Relaxed structures: Pm-3m HoTl(110) on Fm-3m KBr(110)

3 cells of HoTl(110) on 2 of KBr(110), with [1-11] along [001]; the film is strained by +1.3% and +1.3% in the plane and −1.2% along its normal. The learned potential PET-MAD placed the film on the substrate, for up to three pairs of terminations. DFT then relaxed up to 6 Å on each side of the interface, with the rest of the substrate held and the rest of the film rigid, and the same atoms of each slab alone.

The interface (16 Br, 15 Ho, 16 K and 15 Tl atoms), relaxed in r2SCAN+rVV10:
62
Lattice="0 6.5452 0 -9.2563 0 0 0 0 43.2" pbc="T T F"
K -6.949 3.267 6.617
K -2.32 3.267 6.617
Br -6.93 6.542 6.553
Br -2.302 6.542 6.553
K -9.251 0 8.789
K -4.623 0 8.789
Br -4.631 3.275 8.824
Br -0.003 3.275 8.824
Br -6.942 0 11.15
Br -2.314 0 11.15
K -6.942 3.273 11.15
K -2.314 3.273 11.15
K -4.628 0 13.465
K 0 0 13.465
Br -4.628 3.273 13.465
Br 0 3.273 13.465
Br -6.942 0 15.779
Br -2.314 0 15.779
K -6.942 3.273 15.779
K -2.314 3.273 15.779
K -4.628 0 18.093
K 0 0 18.093
Br -4.628 3.273 18.093
Br 0 3.273 18.093
K -6.941 3.264 20.329
Br -6.951 6.54 20.307
Br -2.315 6.542 20.437
K -2.316 3.266 20.581
K -9.174 0.567 22.612
K -4.73 5.942 22.582
Br -4.93 2.64 22.777
Br -8.97 3.861 22.757
Ho -5.409 2.168 25.613
Ho -8.595 4.116 25.616
Tl -8.44 0.872 25.913
Tl -2.339 3.11 25.907
Tl -5.471 5.478 25.894
Ho -2.386 6.326 26.124
Tl -7.126 2.851 28.42
Tl -4.144 0.773 28.513
Tl -0.924 4.975 28.539
Ho -0.93 1.783 28.596
Ho -4.081 3.986 28.578
Ho -7.151 6.109 28.578
Tl -8.67 0.717 31.166
Ho -5.584 1.808 31.166
Tl -2.499 2.899 31.166
Ho -8.67 3.99 31.166
Tl -5.584 5.081 31.166
Ho -2.499 6.172 31.166
Tl -4.039 0.728 33.8
Ho -0.955 1.812 33.802
Tl -7.125 2.91 33.8
Ho -4.04 3.994 33.802
Tl -0.954 5.091 33.8
Ho -7.125 6.176 33.802
Ho -5.587 1.815 36.453
Ho -8.672 3.996 36.453
Ho -2.501 6.178 36.453
Tl -8.671 0.72 36.571
Tl -2.5 2.902 36.571
Tl -5.585 5.083 36.571

The strained slab of Pm-3m HoTl(110) alone (15 Ho and 15 Tl atoms), relaxed in r2SCAN+rVV10:
30
Lattice="0 6.5452 0 -9.2563 0 0 0 0 24" pbc="T T F"
Tl -8.633 0.762 6.599
Tl -2.464 2.945 6.598
Tl -5.55 5.123 6.597
Ho -5.566 1.833 6.735
Ho -8.652 4.015 6.734
Ho -2.481 6.199 6.733
Tl -4.067 0.671 9.365
Ho -0.978 1.759 9.373
Tl -7.153 2.853 9.365
Ho -4.064 3.942 9.372
Tl -0.983 5.032 9.364
Ho -7.149 6.125 9.372
Tl -8.72 0.635 11.986
Ho -5.634 1.726 11.986
Tl -2.549 2.817 11.986
Ho -8.72 3.908 11.986
Tl -5.634 4.999 11.986
Ho -2.549 6.09 11.986
Tl -4.089 0.646 14.621
Ho -1.004 1.73 14.623
Tl -7.174 2.828 14.621
Ho -4.09 3.912 14.623
Tl -1.004 5.009 14.621
Ho -7.175 6.094 14.623
Ho -5.636 1.733 17.274
Ho -8.722 3.914 17.274
Ho -2.551 6.096 17.274
Tl -8.721 0.638 17.391
Tl -2.55 2.82 17.391
Tl -5.635 5.001 17.391
